Relaxed structures from a DFT study of CH adsorbed on Ru(0001) precovered with 7.9 F per nm²

They can include metastable forms and reference structures, such as a clean host or a free molecule. Learned potentials proposed many of the starting structures, and made any amorphous part.

A slab (CF8HRu64), relaxed in rev-vdW-DF2 with the first 32 atoms held:
74
Lattice="10.8425 0 0 -5.4212 9.3898 0 0 0 22.5" pbc="T T F"
Ru 0 1.565 6
Ru 2.711 1.565 6
Ru 5.421 1.565 6
Ru 8.132 1.565 6
Ru -1.355 3.912 6
Ru 1.355 3.912 6
Ru 4.066 3.912 6
Ru 6.777 3.912 6
Ru -2.711 6.26 6
Ru 0 6.26 6
Ru 2.711 6.26 6
Ru 5.421 6.26 6
Ru -4.066 8.607 6
Ru -1.355 8.607 6
Ru 1.355 8.607 6
Ru 4.066 8.607 6
Ru 1.355 0.783 8.138
Ru 4.066 0.783 8.138
Ru 6.777 0.783 8.138
Ru 9.487 0.783 8.138
Ru 0 3.13 8.138
Ru 2.711 3.13 8.138
Ru 5.421 3.13 8.138
Ru 8.132 3.13 8.138
Ru -1.355 5.477 8.138
Ru 1.355 5.477 8.138
Ru 4.066 5.477 8.138
Ru 6.777 5.477 8.138
Ru -2.711 7.825 8.138
Ru 0 7.825 8.138
Ru 2.711 7.825 8.138
Ru 5.421 7.825 8.138
Ru 0.005 1.563 10.306
Ru 2.721 1.579 10.275
Ru 5.424 1.563 10.297
Ru 8.128 1.581 10.277
Ru -1.355 3.908 10.265
Ru 1.364 3.907 10.265
Ru 4.059 3.896 10.275
Ru 6.793 3.895 10.275
Ru -2.708 6.258 10.309
Ru 0.005 6.262 10.265
Ru 2.714 6.256 10.306
Ru 5.425 6.268 10.264
Ru -4.071 8.6 10.264
Ru -1.332 8.602 10.275
Ru 1.339 8.602 10.277
Ru 4.08 8.599 10.262
Ru 1.394 0.762 12.311
Ru 9.457 0.766 12.306
Ru 0.002 3.165 12.306
Ru -1.317 5.455 12.307
Ru 1.326 5.458 12.306
Ru 4.103 5.454 12.311
Ru 6.748 5.458 12.307
Ru 5.422 7.824 12.336
Ru -2.708 7.859 12.307
Ru 2.71 7.859 12.306
Ru 3.988 0.735 12.376
Ru 6.86 0.734 12.379
Ru 2.679 3.148 12.352
Ru 5.423 3.22 12.376
Ru 8.165 3.151 12.352
Ru -0.001 7.785 12.352
C 5.427 1.562 13.487
F -0.005 4.698 13.943
F 5.41 4.72 13.976
F -2.738 9.388 13.976
F 2.727 9.381 13.975
F 2.627 3.177 14.267
F 8.215 3.177 14.268
F -0.001 7.728 14.268
F 5.42 7.824 14.251
H 5.418 1.567 14.594

A slab (CF8HRu64), relaxed in rev-vdW-DF2 with the first 32 atoms held:
74
Lattice="10.8425 0 0 -5.4212 9.3898 0 0 0 22.5" pbc="T T F"
Ru 0 1.565 6
Ru 2.711 1.565 6
Ru 5.421 1.565 6
Ru 8.132 1.565 6
Ru -1.355 3.912 6
Ru 1.355 3.912 6
Ru 4.066 3.912 6
Ru 6.777 3.912 6
Ru -2.711 6.26 6
Ru 0 6.26 6
Ru 2.711 6.26 6
Ru 5.421 6.26 6
Ru -4.066 8.607 6
Ru -1.355 8.607 6
Ru 1.355 8.607 6
Ru 4.066 8.607 6
Ru 1.355 0.783 8.138
Ru 4.066 0.783 8.138
Ru 6.777 0.783 8.138
Ru 9.487 0.783 8.138
Ru 0 3.13 8.138
Ru 2.711 3.13 8.138
Ru 5.421 3.13 8.138
Ru 8.132 3.13 8.138
Ru -1.355 5.477 8.138
Ru 1.355 5.477 8.138
Ru 4.066 5.477 8.138
Ru 6.777 5.477 8.138
Ru -2.711 7.825 8.138
Ru 0 7.825 8.138
Ru 2.711 7.825 8.138
Ru 5.421 7.825 8.138
Ru 0.009 1.564 10.292
Ru 2.719 1.575 10.275
Ru 5.424 1.558 10.298
Ru 8.118 1.576 10.279
Ru -1.35 3.913 10.268
Ru 1.349 3.905 10.288
Ru 4.056 3.889 10.273
Ru 6.785 3.892 10.279
Ru 0.008 6.236 10.257
Ru -2.71 6.253 10.285
Ru 2.711 6.255 10.267
Ru 5.426 6.27 10.263
Ru -4.078 8.605 10.273
Ru -1.341 8.615 10.268
Ru 1.349 8.619 10.291
Ru 4.069 8.604 10.277
Ru 1.395 0.771 12.32
Ru 9.448 0.771 12.309
Ru -0.05 3.136 12.339
Ru 8.216 3.172 12.342
Ru 4.106 5.445 12.293
Ru 6.759 5.443 12.309
Ru -1.344 5.521 12.314
Ru 1.382 5.508 12.316
Ru -2.717 7.839 12.289
Ru -0.03 7.766 12.301
Ru 2.676 7.771 12.32
Ru 5.418 7.819 12.338
Ru 3.986 0.742 12.389
Ru 6.867 0.738 12.417
Ru 2.666 3.153 12.353
Ru 5.433 3.206 12.378
C 5.425 1.555 13.512
F 2.659 0.169 13.999
F 8.179 0.416 14.048
F -1.351 3.058 14.049
F 5.451 4.718 13.973
F 2.007 6.602 14.027
F -1.079 6.832 13.993
F 2.677 3.221 14.269
F 5.434 7.767 14.251
H 5.391 1.598 14.617

A slab (CF8HRu64), relaxed in rev-vdW-DF2 with the first 32 atoms held:
74
Lattice="10.8425 0 0 -5.4212 9.3898 0 0 0 22.5" pbc="T T F"
Ru 0 1.565 6
Ru 2.711 1.565 6
Ru 5.421 1.565 6
Ru 8.132 1.565 6
Ru -1.355 3.912 6
Ru 1.355 3.912 6
Ru 4.066 3.912 6
Ru 6.777 3.912 6
Ru -2.711 6.26 6
Ru 0 6.26 6
Ru 2.711 6.26 6
Ru 5.421 6.26 6
Ru -4.066 8.607 6
Ru -1.355 8.607 6
Ru 1.355 8.607 6
Ru 4.066 8.607 6
Ru 1.355 0.783 8.138
Ru 4.066 0.783 8.138
Ru 6.777 0.783 8.138
Ru 9.487 0.783 8.138
Ru 0 3.13 8.138
Ru 2.711 3.13 8.138
Ru 5.421 3.13 8.138
Ru 8.132 3.13 8.138
Ru -1.355 5.477 8.138
Ru 1.355 5.477 8.138
Ru 4.066 5.477 8.138
Ru 6.777 5.477 8.138
Ru -2.711 7.825 8.138
Ru 0 7.825 8.138
Ru 2.711 7.825 8.138
Ru 5.421 7.825 8.138
Ru 0.003 1.565 10.319
Ru 2.72 1.569 10.286
Ru 5.424 1.565 10.298
Ru 8.127 1.572 10.287
Ru -1.348 3.914 10.268
Ru 1.354 3.914 10.271
Ru 4.062 3.899 10.267
Ru 6.789 3.899 10.27
Ru -2.709 6.257 10.307
Ru 0.006 6.258 10.264
Ru 2.715 6.255 10.306
Ru 5.425 6.265 10.258
Ru -4.062 8.604 10.27
Ru -1.339 8.606 10.268
Ru 1.345 8.605 10.271
Ru 4.069 8.603 10.268
Ru 1.413 0.748 12.348
Ru 9.438 0.756 12.336
Ru -0.002 3.19 12.332
Ru 2.693 3.16 12.342
Ru 8.152 3.163 12.344
Ru -1.308 5.487 12.315
Ru 1.319 5.492 12.315
Ru 4.103 5.455 12.306
Ru 6.748 5.461 12.306
Ru -2.681 7.847 12.313
Ru -0.005 7.785 12.313
Ru 2.679 7.848 12.314
Ru 5.423 7.806 12.328
Ru 3.997 0.725 12.386
Ru 6.851 0.721 12.39
Ru 5.42 3.224 12.366
C 5.427 1.565 13.491
F 0.019 1.537 13.848
F 5.411 4.714 13.975
F -0.007 4.805 13.967
F -2.66 9.328 14
F 2.644 9.316 14.001
F 5.417 7.802 14.243
F 2.642 3.193 14.257
F 8.197 3.19 14.259
H 5.421 1.607 14.596

A slab (CF8HRu64), relaxed in rev-vdW-DF2 with the first 32 atoms held:
74
Lattice="10.8425 0 0 -5.4212 9.3898 0 0 0 22.5" pbc="T T F"
Ru 0 1.565 6
Ru 2.711 1.565 6
Ru 5.421 1.565 6
Ru 8.132 1.565 6
Ru -1.355 3.912 6
Ru 1.355 3.912 6
Ru 4.066 3.912 6
Ru 6.777 3.912 6
Ru -2.711 6.26 6
Ru 0 6.26 6
Ru 2.711 6.26 6
Ru 5.421 6.26 6
Ru -4.066 8.607 6
Ru -1.355 8.607 6
Ru 1.355 8.607 6
Ru 4.066 8.607 6
Ru 1.355 0.783 8.138
Ru 4.066 0.783 8.138
Ru 6.777 0.783 8.138
Ru 9.487 0.783 8.138
Ru 0 3.13 8.138
Ru 2.711 3.13 8.138
Ru 5.421 3.13 8.138
Ru 8.132 3.13 8.138
Ru -1.355 5.477 8.138
Ru 1.355 5.477 8.138
Ru 4.066 5.477 8.138
Ru 6.777 5.477 8.138
Ru -2.711 7.825 8.138
Ru 0 7.825 8.138
Ru 2.711 7.825 8.138
Ru 5.421 7.825 8.138
Ru 5.431 1.547 10.261
Ru 0.001 1.559 10.267
Ru 2.709 1.554 10.253
Ru 8.147 1.558 10.271
Ru -1.359 3.918 10.293
Ru 1.364 3.912 10.265
Ru 4.077 3.913 10.294
Ru 6.791 3.919 10.289
Ru 5.423 6.243 10.263
Ru -2.716 6.255 10.279
Ru 0.015 6.276 10.267
Ru 2.706 6.26 10.278
Ru -4.063 8.602 10.285
Ru -1.35 8.61 10.279
Ru 1.362 8.605 10.293
Ru 4.054 8.622 10.296
Ru 1.366 0.821 12.308
Ru 9.525 0.784 12.346
Ru 4.056 0.866 12.311
Ru 0.019 3.103 12.295
Ru 2.696 3.121 12.294
Ru 5.421 3.124 12.306
Ru 8.105 3.11 12.335
Ru 1.291 5.44 12.321
Ru -1.327 5.471 12.315
Ru 4.018 5.511 12.33
Ru 6.761 5.524 12.344
Ru -2.652 7.843 12.328
Ru 5.447 7.793 12.305
Ru 6.803 0.883 12.387
Ru -0.086 7.814 12.399
Ru 2.784 7.753 12.412
C 1.366 8.623 13.507
F 4.205 2.09 13.999
F 1.311 2.229 13.951
F 7.137 2.239 14.032
F 0.089 5.079 14.01
F 6.422 6.764 14.009
F 3.552 6.63 14.069
F -1.407 7.67 14.07
F 9.624 0.758 14.258
H 1.371 8.637 14.612

A slab (CF8HRu64), relaxed in rev-vdW-DF2 with the first 32 atoms held:
74
Lattice="10.8425 0 0 -5.4212 9.3898 0 0 0 22.5" pbc="T T F"
Ru 0 1.565 6
Ru 2.711 1.565 6
Ru 5.421 1.565 6
Ru 8.132 1.565 6
Ru -1.355 3.912 6
Ru 1.355 3.912 6
Ru 4.066 3.912 6
Ru 6.777 3.912 6
Ru -2.711 6.26 6
Ru 0 6.26 6
Ru 2.711 6.26 6
Ru 5.421 6.26 6
Ru -4.066 8.607 6
Ru -1.355 8.607 6
Ru 1.355 8.607 6
Ru 4.066 8.607 6
Ru 1.355 0.783 8.138
Ru 4.066 0.783 8.138
Ru 6.777 0.783 8.138
Ru 9.487 0.783 8.138
Ru 0 3.13 8.138
Ru 2.711 3.13 8.138
Ru 5.421 3.13 8.138
Ru 8.132 3.13 8.138
Ru -1.355 5.477 8.138
Ru 1.355 5.477 8.138
Ru 4.066 5.477 8.138
Ru 6.777 5.477 8.138
Ru -2.711 7.825 8.138
Ru 0 7.825 8.138
Ru 2.711 7.825 8.138
Ru 5.421 7.825 8.138
Ru 0.004 1.569 10.29
Ru 2.727 1.582 10.289
Ru 5.425 1.571 10.294
Ru 8.121 1.584 10.295
Ru -1.357 3.908 10.265
Ru 1.368 3.908 10.264
Ru 4.061 3.903 10.275
Ru 6.791 3.901 10.276
Ru -2.714 6.26 10.309
Ru 0.004 6.263 10.26
Ru 2.721 6.259 10.305
Ru 5.424 6.263 10.274
Ru -4.061 8.594 10.258
Ru -1.338 8.608 10.27
Ru 1.343 8.609 10.274
Ru 4.068 8.594 10.258
Ru 1.359 0.768 12.293
Ru 9.498 0.771 12.294
Ru 0.002 3.186 12.304
Ru -1.323 5.461 12.302
Ru 1.331 5.465 12.3
Ru 4.105 5.477 12.323
Ru 6.746 5.481 12.321
Ru -0.005 7.781 12.338
Ru -2.7 7.865 12.32
Ru 2.695 7.864 12.321
Ru 5.421 7.871 12.322
Ru 3.987 0.726 12.386
Ru 6.86 0.724 12.396
Ru 2.684 3.154 12.352
Ru 5.424 3.226 12.382
Ru 8.161 3.156 12.355
C 5.425 1.571 13.49
F -0.002 4.672 13.938
F 5.405 4.737 13.988
F 2.43 9.14 14.027
F -2.49 9.188 14.016
F 5.388 9.229 13.962
F -0.022 7.659 14.245
F 2.627 3.202 14.268
F 8.218 3.204 14.27
H 5.415 1.563 14.596
